Relaxed structures: amorphous Ga17S67Te16

A learned potential made each cell by melting and quenching, and DFT then relaxed it at 0 K.

A cell of the glass, with its volume free (Ga16S65Te16), relaxed in r2SCAN+rVV10:
97
Lattice="13.782 0 0 0 13.782 0 0 0 13.782" pbc="T T T"
S 5.04 12.641 0.157
S 5.575 8.962 0.267
S 12.174 11.397 0.334
Ga 0.082 4.275 0.46
Te 10.306 12.969 0.617
Ga 7.712 9.618 0.738
Ga 4.045 10.686 0.806
S 1.03 1.203 1.036
S 2.171 5.367 1.014
S 0.25 8.547 1.02
S 3.001 1.892 1.454
S 8.971 7.952 1.621
S 10.767 8.93 1.592
S 11.399 1.084 1.7
S 8.379 2.598 1.775
Te 6.674 13.108 1.827
S 5.56 4.442 1.943
S 7.149 5.66 2.072
S 6.481 2.537 2.291
S 12.803 3.902 2.377
S 7.529 11.016 2.529
S 12.212 5.874 2.616
Ga 1.11 9.877 2.714
S 3.321 10.212 2.861
S 3.621 0.741 2.962
S 2.34 5.832 2.985
S 0.031 11.898 2.988
S 11.668 0.75 3.666
Ga 0.241 6.433 3.808
S 7.702 5.875 4.089
S 9.724 0.969 4.519
S 7.341 7.803 4.589
S 0.495 8.592 4.598
Te 1.276 12.478 4.942
S 11.389 11.075 4.977
Te 2.943 1.689 5.141
S 4.309 3.666 5.261
S 0.809 4.831 5.401
S 10.819 7.387 5.467
Te 6.647 3.034 5.653
S 3.745 7.753 5.714
Ga 12.311 9.024 5.725
S 6.479 0.69 6.167
S 9.943 4.121 6.274
S 9.775 11.176 6.259
Ga 5.962 7.964 6.401
S 2.797 9.225 6.722
Te 12.931 12.739 6.729
Te 10.05 0.481 6.835
S 6.58 10.093 6.858
S 13.41 4.655 7.022
Ga 11.323 5.862 6.976
S 0.3 1.077 7.467
S 10.392 2.787 7.722
S 3.925 12.366 7.772
S 12.69 9.411 7.926
S 2.818 5.433 8.147
S 6.288 6.519 8.124
S 6.954 0.489 8.164
Ga 10.681 10.368 8.212
Ga 5.081 10.493 8.402
Te 3.682 3 8.501
S 3.291 9.01 8.764
Te 0.555 5.913 9.03
Ga 4.341 6.917 9.095
S 9.177 8.794 9.057
Te 4.742 0.184 9.325
S 11.447 5.813 9.275
S 13.771 1.261 9.458
S 0.908 11.568 9.51
S 10.828 11.782 10.027
S 7.957 3.757 10.177
Ga 10.819 7.726 10.252
Te 10.412 0.56 10.424
S 6.031 10.611 10.602
Te 1.625 13.573 10.588
S 3.072 2.949 10.857
Ga 7.934 9.37 10.916
Ga 12.895 11.207 10.868
S 8.169 13.765 11.012
S 4.258 7.144 11.367
S 12.405 8.986 11.462
Te 6.193 4.518 11.606
Te 9.706 3.222 11.74
S 4.824 2.521 11.88
S 1.026 6.348 11.941
S 7.778 7.305 11.895
Ga 4.686 9.289 11.922
S 9.798 7.097 12.275
S 2.794 10.363 12.645
S 8.902 10.542 12.7
S 13.031 5.836 12.757
S 13.437 12.319 12.781
Ga 10.8 9.218 13.142
Te 8.007 1.353 13.234
S 0.63 2.332 13.175
Te 2.181 7.742 13.74

A cell of the glass, with its volume free (Ga18S69Te16), relaxed in r2SCAN+rVV10:
103
Lattice="14.0589 0 0 0 14.0589 0 0 0 14.0589" pbc="T T T"
Ga 2.019 9.699 0.019
Ga 11.66 13.417 0.085
S 1.368 0.149 0.247
Te 7.252 7.978 0.231
Te 7.159 1.245 0.292
S 5.179 12.771 0.294
S 9.052 2.732 0.352
Te 0.262 6.251 0.494
Ga 2.891 12.559 0.501
S 9.478 12.766 0.478
S 11.961 6.254 1.333
S 0.46 3.765 1.499
S 5.614 6.634 1.605
S 6.451 4.805 1.808
S 2.538 10.792 1.932
Te 2.851 4.154 2.077
S 12.896 11.025 2.087
S 12.568 13.035 2.121
S 3.676 1.957 2.207
S 5.879 12.301 2.15
S 1.243 7.135 2.434
S 11.878 7.89 2.52
Te 5.376 9.952 2.532
Te 8.232 9.71 2.858
S 11.322 2.447 2.991
S 9.066 6.114 3.303
Ga 13.448 3.291 3.523
S 7.511 4.819 3.595
S 8.867 0.387 3.891
Ga 13.498 7.117 3.946
S 0.327 1.355 4.113
Ga 2.548 1.373 4.088
S 8.465 7.811 4.33
S 3.619 13.426 4.416
S 0.552 12.037 4.511
S 12.676 5.164 4.806
Te 10.611 1.649 5.12
S 11.148 10.146 5.226
S 8.296 12.985 5.207
S 1.828 4.529 5.339
S 0.448 8.545 5.4
S 11.927 13.781 5.581
Ga 13.305 10.549 5.665
Ga 10.349 12.165 5.81
S 2.898 2.888 5.888
Te 2.418 12.091 5.989
S 5.987 1.523 6.078
Te 5.294 3.843 6.367
S 7.604 10.002 6.542
Ga 14.004 4.47 6.638
S 5.595 9.742 6.915
S 7.912 4.341 6.986
S 13.073 2.516 7.201
S 7.77 6.303 7.395
Te 10.011 7.246 7.46
S 3.401 0.25 7.709
S 5.454 0.445 7.73
Ga 0.703 7.993 7.662
S 13.956 11.231 7.75
S 3.672 6.259 7.912
S 2.942 8.186 7.93
S 10.256 12.083 8.203
S 14.037 5.947 8.393
Te 9.439 0.281 8.594
Ga 8.531 10.501 8.554
S 13.629 9.55 8.876
S 2.516 3.034 9.065
Ga 5.248 10.322 9.119
Ga 2.124 5.236 9.231
Ga 12.222 2.862 9.25
S 9.798 8.702 9.312
S 3.163 11.147 9.33
S 10.294 4.132 9.54
Ga 3.195 13.304 9.858
S 11.33 0.796 9.997
Te 7.246 2.824 10.029
S 7.057 11.399 9.977
S 6.394 5.12 10.322
S 5.056 8.274 10.33
S 1.053 14.044 10.464
Ga 1.227 2.327 10.769
S 13.42 3.479 11.015
S 7.88 6.294 11.036
S 4.915 13.94 11.241
Te 4.732 2.273 11.302
S 1.848 5.998 11.353
S 10.328 4.117 11.558
Te 9.125 10.006 12.166
S 3.115 4.763 12.342
Te 10.026 1.779 12.352
Te 5.141 9.268 12.424
S 2.369 11.377 12.536
S 12.626 12.039 12.517
Ga 0.717 13.001 12.543
S 8.61 12.415 12.745
S 2.262 2.877 12.781
S 8.118 5.987 13.041
S 12.158 1.447 13.414
S 0.05 8.694 13.408
S 5.451 2.716 13.629
S 3.518 8.029 13.628
S 10.457 9.398 14.03
Ga 12.552 10.277 14.01

A cell of the glass, with its volume free (Ga16S65Te16), relaxed in r2SCAN+rVV10:
97
Lattice="13.6429 0 0 0 13.6429 0 0 0 13.6429" pbc="T T T"
S 5.929 3.972 0.045
S 2.429 5.098 0.189
S 5.849 0.12 0.256
Ga 3.768 3.255 0.422
Ga 7.05 2.039 0.622
S 9.277 12.415 0.608
Ga 3.498 6.985 0.836
S 5.692 7.422 0.806
S 1.591 12.866 0.801
Te 11.491 2.048 1.362
Te 7.233 11.429 1.417
Ga 1.6 10.534 1.523
S 12.632 6.826 1.61
S 0.185 2.467 1.763
Ga 6.409 5.49 1.76
S 12.084 11.326 2.136
S 8.579 5.531 2.196
S 3.743 10.616 2.167
S 3.517 2.013 2.283
S 8.446 9.496 2.379
Ga 0.548 0.324 2.528
S 2.375 7.733 2.686
S 7.305 1.905 2.924
Te 0.896 5.847 2.906
S 12.076 13.213 3.028
S 13.589 10.309 3.064
Ga 8.701 3.689 3.439
S 10.888 2.986 3.494
Ga 5.19 2.657 3.571
S 5.088 4.984 3.644
S 5.512 8.51 4.055
Ga 3.464 11.683 4.116
S 2.063 13.559 4.227
Te 8.775 10.684 4.451
S 11.029 6.422 4.601
S 5.543 12.404 4.721
S 7.091 7.718 5.086
Te 13.384 6.767 5.286
S 10.761 9.64 5.322
Ga 6.374 5.587 5.507
S 13.64 2.326 5.621
S 1.792 3.298 5.672
S 8.243 4.172 5.691
S 2.434 10.381 5.711
S 8.569 0.516 5.887
S 5.028 2.301 5.852
S 2.656 6.974 5.967
S 10.332 7.72 6
Te 4.178 8.823 6.104
Ga 0.821 0.231 6.155
S 12.749 12.386 6.398
Ga 7.208 2.26 6.561
Te 10.493 1.555 6.833
S 5.444 12.334 6.783
Ga 4.292 0.607 7.272
S 1.807 4.023 7.611
S 5.626 5.496 7.633
Ga 3.405 5.652 7.672
S 2.164 0.392 7.945
S 11.664 13.32 7.855
S 0.425 8.669 8.42
S 7.135 2.199 8.848
Te 7.012 8.991 8.804
S 9.395 8.677 8.899
S 5.245 1.466 9.226
S 11.164 5.518 9.176
S 4.11 9.188 9.3
Te 3.277 11.317 9.262
S 7.978 12.535 9.272
S 12.804 2.421 9.818
S 3.015 6.369 9.827
Te 10.602 3.303 9.941
Te 0.649 6.494 9.892
S 0.556 9.993 9.892
S 6.834 11.121 10.142
S 12.17 10.639 10.171
Ga 9.732 6.915 10.289
Te 3.02 2.883 10.391
S 9.663 12.881 10.408
S 7.816 5.677 10.815
Te 0.474 3.773 11.418
Te 6.546 7.526 11.38
S 3.503 11.573 11.862
S 6.412 13.493 11.934
S 11.954 10.911 12.149
Te 0.683 0.094 12.364
S 3.395 1.672 12.425
S 8.455 8.908 12.377
Ga 8.639 13.519 12.362
S 10.026 7.651 12.461
S 4.448 9.994 12.475
S 12.057 12.956 12.506
S 2.796 8.447 12.669
S 8.904 2.111 12.98
S 1.144 9.456 13.166
Te 10.891 4.307 13.264
S 12.765 5.915 13.466

A cell of the glass, with its volume free (Ga18S69Te16), relaxed in r2SCAN+rVV10:
103
Lattice="13.8422 0 0 0 13.8422 0 0 0 13.8422" pbc="T T T"
S 8.383 0.622 0.125
S 2.174 5.057 0.213
S 12.049 13.297 0.214
Ga 5.217 8.675 0.262
S 1.285 1.495 0.423
S 1.219 8.12 0.372
S 1.407 11.828 0.531
S 11.427 2.72 0.972
S 5.535 4.504 1.219
Te 9.978 5.742 1.337
Ga 12.948 7.965 1.255
S 5.025 1.147 1.606
Te 3.585 11.363 1.682
Te 8.748 8.11 1.835
S 12.09 10.021 1.857
Te 0.189 2.818 2.116
S 6.11 2.83 2.201
S 4.631 7.966 2.305
Ga 2.391 8.315 2.39
Ga 0.171 11.169 2.479
Ga 11.534 13.535 2.505
S 10.686 1.818 2.678
Te 3.138 0.629 3.068
Te 6.55 10.572 3.349
S 10.007 12.007 3.311
S 2.383 2.852 3.436
S 2.219 6.16 3.4
Te 7.86 13.013 3.363
S 12.936 7.169 3.471
S 0.309 5.609 3.649
S 13.499 13.074 3.557
S 1.474 9.861 3.742
S 7.498 5.601 4.373
S 11.103 4.404 4.949
Te 9.768 8.077 4.965
S 7.925 2.074 5.269
S 11.589 9.643 5.322
Ga 8.817 4.111 5.487
S 11.059 0.379 5.801
S 4.876 4.09 5.761
S 6.004 5.884 5.753
Te 7.488 9.6 5.756
S 3.399 10.451 6.01
Te 5.205 13.761 6.095
S 2.777 0.319 6.228
S 0.851 7.687 6.392
Te 12.282 3.097 6.508
S 0.122 11.715 6.456
Ga 9.181 1.099 6.829
S 13.448 5.18 7.047
Ga 12.843 8.777 7.032
Ga 12.162 12.837 7.202
Ga 2.102 9.227 7.426
Te 5.12 11.336 7.424
S 4.538 3.579 7.647
S 9.077 4.61 7.719
S 10.441 11.298 7.794
S 1.36 4.57 7.893
S 2.291 1.007 8.035
S 10.123 2.963 8.135
S 0.2 10.513 8.19
S 8.05 13.524 8.226
S 6.251 2.413 8.381
S 11.643 7.588 8.622
S 3.51 7.923 8.73
Te 9.583 8.692 8.763
S 12.608 0.53 8.856
S 9.607 12.558 9.164
S 2.261 13.104 9.198
Ga 1.988 6.274 9.355
S 6.237 5.849 9.789
S 5.975 2.218 10.329
S 12.439 4.031 10.314
S 8.036 6.634 10.371
S 6.052 9.994 10.487
S 3.126 4.607 10.6
S 12.952 13.431 10.59
S 5.275 0.17 10.684
Ga 3.998 9.056 10.757
S 10.842 5.006 10.93
S 0.53 7.001 10.89
S 9.666 9.497 10.985
S 2.366 10.534 11.122
Te 1.493 0.383 11.168
S 10.408 1.732 11.18
S 9.352 3.418 11.386
Ga 7.571 8.659 11.439
Ga 4.919 5.625 11.657
S 13.546 3.44 11.95
Ga 1.212 5.153 11.967
S 12.732 10.152 12.08
S 4.031 0.121 12.203
Te 8.37 12.688 12.384
S 3.962 7.546 12.491
Ga 0.996 10.059 12.835
S 6.146 4.255 13.067
Ga 10.536 1.09 13.371
Te 3.163 2.966 13.613
S 7.261 7.813 13.577
S 9.195 10.892 13.749
Ga 11.476 11.061 13.683
S 11.83 6.48 13.831
S 5.143 10.962 13.776

A cell of the glass, with its volume free (Ga16S65Te16), relaxed in r2SCAN+rVV10:
97
Lattice="13.8535 0 0 0 13.8535 0 0 0 13.8535" pbc="T T T"
Ga 12.669 2.997 0.035
S 7.074 6.739 0.049
S 12.601 0.759 0.05
S 5.894 12.532 0.544
Te 7.748 2.11 0.647
Ga 8.411 12.322 0.631
S 8.127 10.024 0.696
S 10.829 11.761 0.738
S 2.228 13.849 0.687
S 0.866 3.627 0.826
Te 5.074 0.932 0.856
S 11.885 8.713 1.096
S 10.816 3.381 1.383
S 4.688 9.129 1.432
Ga 2.006 11.78 1.647
S 10.669 5.287 2.048
S 1.273 7.598 2.234
S 7.496 3.954 2.336
Ga 5.186 11.179 2.32
S 13.788 11.399 2.55
S 0.894 2.557 2.594
S 8.623 13.592 2.641
Ga 13.529 9.146 2.692
Ga 10.711 12.473 2.891
Ga 8.445 9.719 2.952
S 8.278 7.452 3.289
S 5.86 3.61 3.447
S 3.407 11.917 3.372
S 10.286 10.49 3.947
S 2.378 7.76 3.957
S 11.904 0.023 4.125
S 0.882 3.969 4.081
S 6.646 10.708 4.077
Te 11.415 5.212 4.477
Ga 7.476 12.805 4.459
S 2.81 4.365 4.607
S 10.355 3.112 4.726
S 5.578 0.228 4.782
S 13.007 8.851 4.958
S 5.456 6.414 5.28
Te 0.572 11.37 5.35
Te 6.596 2.349 5.411
Te 9.384 7.408 5.381
S 1.512 13.73 5.511
Te 0.773 7.197 5.665
Ga 11.15 13.136 6.072
S 8.749 13.199 6.361
Te 3.259 2.757 6.476
Te 7.514 5.666 6.573
S 4.5 7.576 6.568
Ga 10.968 2.814 6.902
S 7.798 9.377 6.941
Te 4.017 12.98 6.941
Ga 0.419 0.833 7.224
S 11.415 11.155 7.189
Ga 9.167 11.139 7.31
S 1.111 3.027 7.435
S 11.999 4.751 7.519
S 11.972 0.889 7.596
S 1.185 10.487 7.766
S 3.419 6.207 7.94
S 4.422 4.538 7.999
S 8.959 2.789 8.085
S 5.872 11.956 8.159
S 10.792 7.834 8.436
S 2.179 11.989 8.646
Te 9.967 5.501 8.744
Ga 8.696 8.623 8.928
S 0.855 13.474 9.137
S 8.999 1.273 9.491
S 6.904 1.065 9.65
S 8.996 10.844 9.741
S 6.407 13 9.892
S 7.533 7.041 10.002
Te 11.394 10.554 10.209
S 3.582 2.084 10.298
S 13.755 3.524 10.6
S 1.626 4.612 10.757
S 11.913 12.663 11.059
S 3.661 0.323 11.319
S 5.647 9.332 11.575
S 3.127 3.566 11.689
S 8.679 4.136 11.764
Te 3.884 10.959 11.76
S 12.325 4.167 11.939
S 10.581 7.299 12.036
S 0.113 7.892 12.028
Ga 8.226 6.367 12.068
Te 1.434 13.744 12.238
S 10.25 9.241 12.253
S 0.19 9.848 12.45
S 6.974 3.292 12.518
S 8.682 13.652 12.663
Ga 10.905 13.448 13.056
Ga 6.284 8.825 13.68
Te 12.547 6.796 13.82
Te 2.456 9.694 13.762

A cell of the glass, with its volume free (Ga18S69Te16), relaxed in r2SCAN+rVV10:
103
Lattice="13.9093 0 0 0 13.9093 0 0 0 13.9093" pbc="T T T"
Te 12.1 5.146 0.043
Ga 6.099 1.112 0.133
S 8.796 6.978 0.083
S 10.502 10.3 0.296
S 1.904 0.623 0.8
Te 6.051 5.829 0.826
Ga 5.512 11.364 0.759
S 9.121 0.054 1.201
S 1.631 10.177 1.151
S 7.419 10.496 1.438
S 6.427 2.708 1.692
Te 12.475 7.452 1.661
S 3.961 4.902 1.84
S 5.489 13.407 1.77
S 3.574 10.402 2.148
S 12.555 2.226 2.287
S 9.098 4.566 2.443
Ga 3.344 13.893 2.4
Ga 8.022 1.445 2.589
S 13.793 3.793 2.718
S 7.089 7.435 2.732
Te 2.583 6.447 3.011
S 10.677 8.207 3.037
S 12.915 10.813 3.328
S 2.835 11.838 3.393
Ga 9.203 6.569 3.496
S 9.644 3.046 3.655
S 12.779 5.176 3.74
S 3.783 1.589 4.031
S 10.657 13.63 4.237
Ga 12.373 1.125 4.343
S 5.858 7.76 4.303
S 0.59 0.225 4.388
S 0.127 9.431 4.39
S 7.297 0.752 4.69
S 6.815 11.257 4.717
Te 1.638 2.284 4.782
Ga 11.773 11.841 4.992
S 6.239 4.049 5.11
S 3.058 5.333 5.118
S 3.133 8.922 5.716
Te 8.096 2.737 5.758
Ga 6.524 6.191 5.835
S 8.787 6.765 5.801
S 10.239 10.212 5.813
S 12.436 2.791 5.961
Te 4.879 11.812 5.97
Te 12.999 7.057 6.319
Ga 8.384 11.41 6.303
Ga 0.388 10.434 6.42
S 9.752 5.142 6.613
S 13.168 12.315 6.709
Ga 3.336 6.926 6.755
S 2.494 10.157 7.252
Te 4.862 0.676 7.35
S 2.556 0.083 7.538
S 8.589 13.306 7.5
S 12.954 1.883 7.75
S 5.486 6.836 7.745
S 3.775 3.541 7.805
S 13.208 8.938 7.918
Ga 11.028 9.605 7.928
Te 1.468 4.328 8.118
S 5.415 10.646 8.111
S 7.338 10.105 8.164
S 12.695 5.622 8.25
S 2.095 6.568 8.643
Ga 10.501 6.066 8.745
S 9.632 8.124 8.794
S 11.503 2.577 9.054
Ga 5.074 4.917 9.106
S 7.209 4.081 9.158
S 5.559 0.246 9.489
Te 8.664 12.02 9.549
S 10.864 11.261 9.587
S 10.659 0.856 9.82
Te 0.141 12.483 9.998
Te 2.966 13.123 10.021
S 3.659 8.841 10.411
S 10.199 5.095 10.726
Te 1.229 3.372 10.792
S 7.246 2.969 10.868
S 7.168 7.712 10.855
S 0.113 10.36 11.027
S 4.457 5.255 11.242
Ga 4.931 7.435 11.619
S 7.751 9.54 11.603
S 13.728 0.277 11.735
Ga 2.248 9.869 11.814
Ga 8.566 6.069 11.889
Te 1.548 5.741 12.012
Te 11.361 0.573 12.111
S 13.048 6.276 12.103
S 7.43 4.16 12.53
S 5.058 11.289 12.467
S 3.081 11.936 12.504
S 4.433 1.433 12.553
S 8.107 0.294 13.296
S 11.963 9.06 13.639
S 1.734 8.682 13.74
S 2.989 2.148 13.846
Ga 8.478 9.244 13.789
S 5.011 7.799 13.897
